Computed properties of GdSnN (P4/nmm)

This crystal was modelled from GdSnO (P4/nmm; itself a constructed crystal) by replacing O by N.

Method
PBEsol: plane-wave DFT (our DFT code), gave the structure
HSE06: hybrid DFT (our DFT code), relaxed for itself
MACE-MPA-0: machine-learned potential, relaxed for itself

Computing times, on virtual CPUs of a shared AMD EPYC server
Method | k-points | One run
PBEsol (our DFT code) | 9×9×5 | 73 s on 1 CPU
r2SCAN (our DFT code) | 9×9×5 | 72 s on 1 CPU
MS-PBEl (VASP) | 9×9×5 | not given
HSE06 (our DFT code) | 7×7×4 | 87 s on 8 CPUs
MACE-MPA-0 | n/a | under 1 s on 1 CPU
One run is the wall time to compute the 6-atom cell from scratch, at fixed geometry with those k-points, plus any analysis of its bands, orbitals and charges, which differs between methods.

PBEsol: This metal's shear constants change too much with the k-mesh or smearing to give. PBEsol: Without U the 4f levels lie too near the Fermi level. HSE06: An open 4f shell can settle in one of several states, which need not be the lowest. HSE06 tends to make a metal's bands too wide and its moments too large, so a GGA is often nearer to measurement. Bulk GdSnN was computed with parallel spins. At its relaxed geometry under PBEsol, the lower of two antiparallel starts ends about 90 meV per magnetic atom higher, and no other order was tried.

Structure
The crystal is tetragonal (P4/nmm). Its primitive cell in extended XYZ format, in Å:
6
Lattice="4.0498 0 0 0 4.0498 0 0 0 7.7561" pbc="T T T"
N 0 0 0
N 2.025 2.025 0
Sn 2.025 0 4.506
Sn 0 2.025 3.25
Gd 2.025 0 0.956
Gd 0 2.025 6.8

Properties
Property | Method and value
Formation energy (eV/atom) | PBEsol gives −0.841, HSE06 gives −0.632, MACE-MPA-0 gives −0.799
Spin moment per atom (μB) | PBEsol gives 2.20, HSE06 gives 2.19
Volume per atom (Å³) | PBEsol gives 21.20, HSE06 gives 22.98, MACE-MPA-0 gives 22.30
Bulk modulus (GPa) | PBEsol gives 49, HSE06 gives 34, MACE-MPA-0 gives 31

It has no band gap in PBEsol, and the states at the Fermi level are mainly Sn p and N p. It has none in HSE06 either.

Stability
At 0 K, PBEsol finds no imaginary vibration at the zone centre, though MACE-MPA-0 finds a vibration that is very soft or unstable.